Relaxed structures: P63cm GdInO3(10-10) on F-43m AlP(100)

2 cells of GdInO3(10-10) on 10 of AlP(100), with [1-210] along [02-1]; the film is strained by −0.7% and −3.4% in the plane and +2.3% along its normal. The learned potential PET-MAD placed the film on the substrate, for up to three pairs of terminations. DFT then relaxed up to 6 Å on each side of the interface, with the rest of the substrate held and the rest of the film rigid, and the same atoms of each slab alone.

The interface (70 Al, 48 Gd, 48 In, 144 O and 70 P atoms), relaxed in r2SCAN+rVV10:
380
Lattice="-3.8633 11.59 0 -11.59 -3.8633 0 0 0 53.76" pbc="T T F"
Al -9.655 -1.929 7.101
P -5.792 -0.247 7.073
P -9.658 0.253 7.074
P -1.931 0.253 7.074
Al -13.518 1.935 7.101
Al -5.791 1.935 7.101
P -9.656 3.616 7.073
P -1.929 3.616 7.073
P -13.521 4.116 7.074
P -5.794 4.116 7.074
Al -9.655 5.798 7.101
P -13.519 7.479 7.073
P -5.792 7.479 7.073
P -9.658 7.98 7.074
Al -5.791 9.661 7.101
Al -11.589 -3.863 8.481
Al -11.59 -0.003 8.484
Al -7.725 0 8.481
Al -3.864 -0.003 8.484
Al -11.589 3.863 8.481
Al -7.727 3.86 8.484
Al -3.862 3.863 8.481
Al -11.59 7.724 8.484
Al -7.725 7.727 8.481
Al -3.864 7.724 8.484
P -11.573 -1.934 9.874
P -7.743 -1.933 9.871
P -11.607 1.93 9.871
P -7.709 1.929 9.874
P -3.88 1.931 9.871
P -11.573 5.792 9.874
P -7.743 5.794 9.871
P -3.846 5.792 9.874
P -7.709 9.656 9.874
P -3.88 9.657 9.871
Al -9.655 -1.931 11.249
Al -5.795 -1.933 11.224
Al -13.519 1.932 11.249
Al -9.658 1.931 11.224
Al -5.792 1.932 11.249
Al -1.932 1.931 11.224
Al -13.522 5.794 11.224
Al -9.656 5.796 11.249
Al -5.795 5.794 11.224
Al -5.792 9.659 11.249
P -9.658 0 12.601
P -5.795 0 12.601
P -1.932 0 12.601
P -13.522 3.863 12.601
P -9.658 3.863 12.601
P -5.795 3.863 12.601
P -1.932 3.863 12.601
P -13.522 7.727 12.601
P -9.658 7.727 12.601
P -5.795 7.727 12.601
Al -11.59 0 13.967
Al -7.727 0 13.967
Al -3.863 0 13.967
Al 0 0 13.967
Al -11.59 3.863 13.967
Al -7.727 3.863 13.967
Al -3.863 3.863 13.967
Al -11.59 7.727 13.967
Al -7.727 7.727 13.967
Al -3.863 7.727 13.967
P -11.59 -1.932 15.333
P -7.727 -1.932 15.333
P -11.59 1.932 15.333
P -7.727 1.932 15.333
P -3.863 1.932 15.333
P -11.59 5.795 15.333
P -7.727 5.795 15.333
P -3.863 5.795 15.333
P -7.727 9.658 15.333
P -3.863 9.658 15.333
Al -9.658 -1.932 16.698
Al -5.795 -1.932 16.698
Al -9.658 1.932 16.698
Al -5.795 1.932 16.698
Al -1.932 1.932 16.698
Al -13.522 5.795 16.698
Al -9.658 5.795 16.698
Al -5.795 5.795 16.698
Al -1.932 5.795 16.698
Al -5.795 9.658 16.698
P -9.658 0 18.064
P -5.795 0 18.064
P -1.932 0 18.064
P -13.522 3.863 18.064
P -9.658 3.863 18.064
P -5.795 3.863 18.064
P -1.932 3.863 18.064
P -13.522 7.727 18.064
P -9.658 7.727 18.064
P -5.795 7.727 18.064
Al -11.589 0.008 19.438
Al -7.714 -0.011 19.448
Al -3.873 0.045 19.425
Al -7.725 3.833 19.381
Al -3.862 3.855 19.434
Al -15.446 7.715 19.406
Al -3.848 7.696 19.438
Al -7.746 7.782 19.439
Al -11.611 3.821 19.462
Al -11.579 7.717 19.46
P -11.473 -1.95 20.743
P -7.794 5.771 20.675
P -7.726 1.945 20.784
P -3.823 1.943 20.834
P -11.663 5.764 20.823
P -3.843 5.76 20.818
P -3.878 9.653 20.755
P -7.758 9.751 20.822
P -7.605 -1.932 20.856
P -11.666 1.892 20.883
Al -5.887 5.884 22.017
Al -1.775 1.855 22.099
Al -9.674 5.67 22.087
Al -5.79 9.681 22.127
Al -9.557 -1.951 22.166
Al -9.665 1.906 22.16
Al -5.813 2.046 22.165
Al -13.626 5.772 22.207
Al -5.725 -1.829 22.341
Al -1.999 5.618 22.346
P -6.343 7.782 23.335
P -9.301 0.005 23.472
P -1.681 -0.005 23.55
P -5.709 4.014 23.456
P -9.437 7.602 23.456
P -13.812 3.803 23.571
P -9.926 3.831 23.566
P -13.614 7.698 23.576
P -5.674 0.284 23.806
P -1.947 3.549 23.762
Al -3.526 1.16 24.307
Al -7.826 4.181 24.345
Al -11.506 7.176 24.265
Al -4.409 7.337 24.268
Al -11.254 -0.396 24.49
O -4.336 6.706 25.897
O -10.866 -1.248 25.973
O -3.11 1.067 26.015
In -6.93 1.16 25.963
O -7.581 4.599 25.983
O -11.32 7.209 25.996
In -9.003 7.543 26.018
In -1.041 1.434 26.076
O -12.894 1.713 26.201
In -13.87 3.559 26.176
O -8.908 1.431 26.341
Gd -5.177 4.549 26.323
O -9.347 9.6 26.291
Gd -10.765 2.668 26.374
Gd -13.223 8.419 26.434
Gd -7.164 10.228 26.387
O -12.081 4.455 26.491
O -15.297 7.604 26.542
O -7.047 8.048 26.503
O -5.498 2.434 26.675
O -9.196 6.561 27.949
O -8.251 -2.023 28.005
O -1.474 2.395 27.976
O -3.688 4.184 28.028
In -1.612 4.537 27.968
In -8.116 4.691 28.017
O -3.255 8.203 27.995
In -6.219 -1.349 28.09
O -4.259 -0.41 28.14
Gd -9.394 -0.01 28.135
O -7.101 0.532 28.138
O -11.177 1.272 28.147
Gd -3.821 1.811 28.131
O -6.161 5.421 28.113
Gd -11.398 5.731 28.086
Gd -5.587 7.584 28.073
O -5.684 9.908 28.105
O -9.965 3.804 28.163
O -13.218 7.036 28.176
In -3.638 10.286 28.199
O -10.406 -1.362 29.753
O -12.297 4.428 29.783
O -7.063 8.018 29.779
O -13.242 1.701 29.904
In -7.134 1.731 29.907
In -0.75 1.723 29.892
O -5.151 2.305 29.852
O -7.499 3.841 29.912
In -9.067 7.469 29.911
In -2.613 7.459 29.922
Gd -10.895 2.619 29.976
Gd -5.08 4.582 29.974
O -15.217 7.567 29.986
Gd -12.851 8.41 29.996
O -9.447 9.551 29.969
Gd -7.042 10.34 29.977
O -2.673 1.003 30.114
O -9.1 1.13 30.107
O -4.557 6.813 30.133
O -11.055 6.962 30.14
O -8.182 -1.755 31.645
O -3.63 3.904 31.645
O -10.114 4.04 31.645
O -5.562 9.699 31.645
In -6.189 -1.194 31.812
O -12.286 -1.142 31.809
Gd -9.919 -0.288 31.813
O -6.528 0.9 31.811
Gd -4.128 1.657 31.813
In -8.12 4.601 31.812
In -1.684 4.598 31.814
O -14.217 4.653 31.809
Gd -11.851 5.507 31.813
O -8.46 6.695 31.811
Gd -6.059 7.452 31.813
In -3.615 10.393 31.814
O -4.171 -0.642 31.972
O -11.327 1.493 31.976
O -6.102 5.153 31.972
O -13.258 7.288 31.976
O -10.271 -1.642 33.679
O -9.061 0.892 33.68
O -2.744 1.262 33.679
In -7.152 1.707 33.68
In -0.71 1.708 33.678
O -5.218 2.498 33.679
Gd -10.454 2.769 33.68
O -8.182 3.582 33.681
O -12.203 4.153 33.679
Gd -4.661 4.694 33.679
O -2.354 5.403 33.678
O -10.992 6.687 33.68
O -4.676 7.057 33.679
In -9.083 7.502 33.68
In -2.642 7.503 33.678
O -7.15 8.293 33.679
Gd -12.386 8.564 33.68
O -10.113 9.377 33.681
Gd -6.592 10.489 33.679
O -4.286 11.198 33.678
O -4.171 -0.643 35.387
O -11.326 1.494 35.383
O -6.103 5.152 35.387
O -13.258 7.289 35.383
In -6.189 -1.194 35.549
O -12.287 -1.143 35.548
Gd -9.919 -0.288 35.547
O -6.528 0.901 35.549
Gd -4.127 1.657 35.546
In -8.121 4.601 35.549
In -1.683 4.598 35.543
O -14.219 4.653 35.548
Gd -11.851 5.507 35.547
O -8.46 6.696 35.549
Gd -6.059 7.452 35.546
In -3.615 10.393 35.543
O -8.182 -1.753 35.716
O -3.629 3.904 35.713
O -10.114 4.042 35.716
O -5.561 9.699 35.713
O -2.664 1.006 37.246
O -9.148 1.143 37.245
O -4.596 6.801 37.246
O -11.08 6.938 37.245
In -7.155 1.704 37.412
In -0.718 1.7 37.414
O -13.252 1.755 37.41
Gd -10.885 2.609 37.414
O -7.494 3.798 37.412
Gd -5.093 4.555 37.413
In -9.086 7.499 37.412
In -2.65 7.495 37.414
O -15.183 7.55 37.41
Gd -12.817 8.404 37.414
O -9.426 9.593 37.412
Gd -7.025 10.35 37.413
O -10.361 -1.404 37.577
O -5.136 2.255 37.573
O -12.293 4.391 37.577
O -7.068 8.05 37.573
O -8.095 -2.006 39.281
In -6.186 -1.19 39.281
O -4.252 -0.399 39.28
Gd -9.488 -0.129 39.281
O -7.216 0.684 39.282
O -11.237 1.256 39.28
Gd -3.695 1.796 39.28
O -1.389 2.505 39.279
O -10.026 3.789 39.281
O -3.71 4.16 39.28
In -8.118 4.605 39.281
In -1.676 4.605 39.279
O -6.184 5.396 39.28
Gd -11.42 5.666 39.281
O -9.148 6.479 39.282
O -13.169 7.051 39.28
Gd -5.626 7.591 39.28
O -3.32 8.3 39.279
O -5.642 9.955 39.28
In -3.608 10.4 39.279
O -10.36 -1.403 40.983
O -5.137 2.254 40.988
O -12.292 4.392 40.983
O -7.068 8.049 40.988
In -7.155 1.704 41.15
In -0.717 1.701 41.144
O -13.253 1.755 41.149
Gd -10.885 2.609 41.148
O -7.494 3.798 41.149
Gd -5.093 4.554 41.147
In -9.086 7.499 41.15
In -2.649 7.496 41.144
O -15.185 7.55 41.149
Gd -12.817 8.404 41.148
O -9.426 9.593 41.149
Gd -7.025 10.349 41.147
O -2.663 1.006 41.314
O -9.148 1.145 41.317
O -4.595 6.801 41.314
O -11.08 6.94 41.317
O -8.178 -1.775 42.807
O -3.63 3.894 42.807
O -10.109 4.02 42.807
O -5.561 9.689 42.807
Gd -9.913 -0.295 42.944
Gd -4.127 1.664 42.948
Gd -11.844 5.5 42.944
Gd -6.058 7.459 42.948
O -12.297 -1.16 43.01
In -6.201 -1.171 42.98
O -6.555 0.915 43.018
O -14.229 4.635 43.01
In -8.132 4.624 42.98
In -1.681 4.581 42.981
O -8.487 6.71 43.018
In -3.613 10.376 42.981
O -4.179 -0.612 43.146
O -6.111 5.183 43.146
O -11.323 1.492 43.15
O -13.255 7.287 43.15
O -10.243 -1.665 44.75
O -12.175 4.13 44.75
O -9.087 0.866 44.847
O -2.766 1.233 44.848
O -5.214 2.562 44.754
O -8.207 3.583 44.818
O -2.366 5.378 44.816
O -11.018 6.661 44.847
O -4.698 7.028 44.848
O -7.146 8.357 44.754
O -10.139 9.378 44.818
O -4.298 11.173 44.816
In -0.706 1.661 44.876
In -7.179 1.757 44.88
Gd -10.447 2.743 44.874
Gd -4.663 4.708 44.875
In -2.638 7.456 44.876
In -9.11 7.552 44.88
Gd -12.378 8.538 44.874
Gd -6.594 10.503 44.875
O -4.242 -0.581 46.524
Gd -9.979 -0.385 46.469
O -11.352 1.431 46.522
Gd -4.229 1.696 46.471
O -6.174 5.214 46.524
Gd -11.91 5.41 46.469
O -13.284 7.226 46.522
Gd -6.161 7.491 46.471
In -6.238 -0.949 46.579
In -1.577 4.391 46.576
In -8.169 4.846 46.579
In -3.509 10.186 46.576
O -12.092 -1.275 46.726
O -6.456 1.139 46.729
O -14.024 4.52 46.726
O -8.388 6.935 46.729
O -8.149 -1.553 46.788
O -3.468 3.73 46.786
O -10.081 4.242 46.788
O -5.4 9.525 46.786

The strained slab of P63cm GdInO3(10-10) alone (48 Gd, 48 In and 144 O atoms), relaxed in r2SCAN+rVV10:
240
Lattice="-3.8633 11.59 0 -11.59 -3.8633 0 0 0 34.56" pbc="T T F"
O -2.514 0.85 6.906
O -9.099 1.287 6.909
O -4.445 6.645 6.906
O -11.031 7.082 6.909
O -5.515 -1.819 6.996
O -13.098 1.622 6.998
O -7.447 3.976 6.996
O -15.03 7.417 6.998
In -0.625 1.505 7.123
In -7.195 1.895 7.124
In -2.556 7.3 7.123
In -9.126 7.691 7.124
O -10.397 -1.462 7.161
O -5.203 2.271 7.159
Gd -10.947 2.492 7.189
O -12.329 4.333 7.16
Gd -5.203 4.572 7.185
O -7.135 8.066 7.159
Gd -12.879 8.288 7.189
Gd -7.135 10.367 7.185
In -6.221 -1.176 8.843
Gd -9.479 -0.17 8.831
Gd -3.692 1.788 8.828
In -1.687 4.545 8.844
In -8.152 4.619 8.843
Gd -11.411 5.625 8.831
Gd -5.624 7.583 8.828
In -3.618 10.34 8.844
O -8.121 -2.075 8.859
O -4.264 -0.376 8.94
O -7.227 0.667 8.906
O -11.233 1.221 8.945
O -1.388 2.467 8.904
O -10.052 3.72 8.859
O -3.748 4.128 8.854
O -6.196 5.419 8.94
O -9.159 6.462 8.906
O -13.165 7.016 8.945
O -3.32 8.262 8.904
O -5.679 9.923 8.854
O -10.38 -1.413 10.578
O -5.158 2.242 10.579
O -12.312 4.382 10.578
O -7.089 8.037 10.579
O -13.273 1.705 10.729
O -7.535 3.799 10.725
O -15.204 7.5 10.729
O -9.467 9.594 10.725
In -7.171 1.7 10.758
In -0.723 1.667 10.754
Gd -10.894 2.579 10.781
Gd -5.107 4.537 10.774
In -9.102 7.495 10.758
In -2.654 7.463 10.754
Gd -12.825 8.374 10.781
Gd -7.038 10.332 10.774
O -2.661 0.979 10.919
O -9.139 1.101 10.923
O -4.593 6.774 10.919
O -11.071 6.896 10.923
O -8.193 -1.778 12.444
O -3.64 3.881 12.445
O -10.124 4.017 12.444
O -5.572 9.676 12.445
O -12.296 -1.165 12.609
In -6.199 -1.217 12.611
Gd -9.93 -0.311 12.613
O -6.539 0.877 12.611
Gd -4.138 1.634 12.612
O -14.228 4.63 12.609
In -8.131 4.578 12.611
In -1.694 4.575 12.613
Gd -11.861 5.484 12.613
O -8.47 6.672 12.611
Gd -6.07 7.429 12.612
In -3.626 10.37 12.613
O -4.181 -0.665 12.771
O -11.337 1.47 12.776
O -6.113 5.13 12.771
O -13.269 7.265 12.776
O -10.281 -1.665 14.479
O -9.071 0.869 14.48
O -2.755 1.239 14.479
In -7.162 1.684 14.48
In -0.721 1.685 14.478
O -5.228 2.475 14.479
Gd -10.464 2.746 14.479
O -8.192 3.559 14.48
O -12.213 4.13 14.479
Gd -4.671 4.671 14.479
O -2.365 5.38 14.478
O -11.003 6.664 14.48
O -4.686 7.034 14.479
In -9.094 7.479 14.48
In -2.652 7.48 14.478
O -7.16 8.271 14.479
Gd -12.396 8.541 14.479
O -10.124 9.354 14.48
Gd -6.603 10.466 14.479
O -4.296 11.175 14.478
O -4.181 -0.666 16.187
O -11.336 1.472 16.183
O -6.113 5.129 16.187
O -13.268 7.266 16.183
O -12.297 -1.165 16.348
In -6.199 -1.217 16.349
Gd -9.93 -0.311 16.347
O -6.539 0.878 16.348
Gd -4.138 1.634 16.346
O -14.229 4.63 16.348
In -8.131 4.578 16.349
In -1.693 4.575 16.343
Gd -11.861 5.484 16.347
O -8.47 6.673 16.348
Gd -6.069 7.429 16.346
In -3.625 10.37 16.343
O -8.193 -1.776 16.516
O -3.639 3.881 16.513
O -10.124 4.019 16.516
O -5.571 9.676 16.513
O -2.675 0.983 18.045
O -9.159 1.12 18.045
O -4.606 6.778 18.045
O -11.09 6.915 18.045
O -13.262 1.732 18.21
In -7.165 1.681 18.212
In -0.728 1.677 18.214
Gd -10.895 2.586 18.213
O -7.505 3.775 18.212
Gd -5.104 4.532 18.213
O -15.194 7.527 18.21
In -9.097 7.476 18.212
In -2.66 7.472 18.214
Gd -12.827 8.381 18.213
O -9.436 9.57 18.212
Gd -7.036 10.327 18.213
O -10.371 -1.427 18.377
O -5.147 2.232 18.372
O -12.303 4.368 18.377
O -7.079 8.028 18.372
O -8.105 -2.029 20.081
In -6.196 -1.213 20.08
O -4.263 -0.422 20.079
Gd -9.498 -0.152 20.08
O -7.226 0.662 20.081
O -11.247 1.233 20.08
Gd -3.705 1.774 20.079
O -1.399 2.482 20.079
O -10.037 3.766 20.081
O -3.721 4.137 20.08
In -8.128 4.582 20.08
In -1.687 4.582 20.078
O -6.194 5.373 20.079
Gd -11.43 5.643 20.08
O -9.158 6.457 20.081
O -13.179 7.028 20.08
Gd -5.637 7.569 20.079
O -3.33 8.277 20.079
O -5.652 9.932 20.08
In -3.618 10.377 20.078
O -10.371 -1.426 21.783
O -5.147 2.231 21.788
O -12.302 4.369 21.783
O -7.079 8.026 21.788
O -13.263 1.732 21.948
In -7.165 1.681 21.95
In -0.728 1.678 21.943
Gd -10.895 2.586 21.948
O -7.504 3.775 21.949
Gd -5.104 4.532 21.947
O -15.195 7.527 21.948
In -9.097 7.476 21.95
In -2.659 7.473 21.943
Gd -12.827 8.381 21.948
O -9.436 9.57 21.949
Gd -7.035 10.327 21.947
O -2.674 0.983 22.114
O -9.159 1.122 22.117
O -4.605 6.778 22.114
O -11.09 6.917 22.117
O -8.188 -1.798 23.606
O -3.64 3.871 23.607
O -10.12 3.997 23.606
O -5.572 9.666 23.607
Gd -9.923 -0.318 23.743
Gd -4.137 1.641 23.748
Gd -11.855 5.477 23.743
Gd -6.069 7.436 23.748
O -12.308 -1.183 23.81
In -6.211 -1.194 23.78
O -6.566 0.892 23.818
O -14.239 4.612 23.81
In -8.143 4.601 23.78
In -1.691 4.558 23.781
O -8.497 6.687 23.818
In -3.623 10.353 23.781
O -4.19 -0.635 23.946
O -11.334 1.47 23.95
O -6.122 5.16 23.946
O -13.266 7.265 23.95
O -10.254 -1.688 25.549
O -12.185 4.107 25.549
O -9.097 0.843 25.647
O -2.777 1.21 25.648
O -5.224 2.539 25.553
O -8.218 3.56 25.618
O -2.377 5.355 25.616
O -11.029 6.638 25.647
O -4.709 7.005 25.648
O -7.156 8.334 25.553
O -10.149 9.355 25.618
O -4.308 11.15 25.616
In -0.717 1.638 25.676
In -7.189 1.734 25.68
Gd -10.457 2.72 25.674
Gd -4.673 4.685 25.675
In -2.648 7.433 25.676
In -9.121 7.529 25.68
Gd -12.389 8.515 25.674
Gd -6.605 10.48 25.675
O -4.253 -0.604 27.323
Gd -9.989 -0.408 27.269
O -11.363 1.408 27.322
Gd -4.24 1.673 27.271
O -6.184 5.191 27.323
Gd -11.921 5.387 27.269
O -13.294 7.203 27.322
Gd -6.171 7.468 27.271
In -6.248 -0.972 27.378
In -1.588 4.368 27.375
In -8.18 4.823 27.378
In -3.519 10.163 27.375
O -12.102 -1.298 27.526
O -6.467 1.117 27.528
O -14.034 4.497 27.526
O -8.398 6.912 27.528
O -8.16 -1.576 27.588
O -3.478 3.707 27.586
O -10.091 4.219 27.588
O -5.41 9.502 27.586
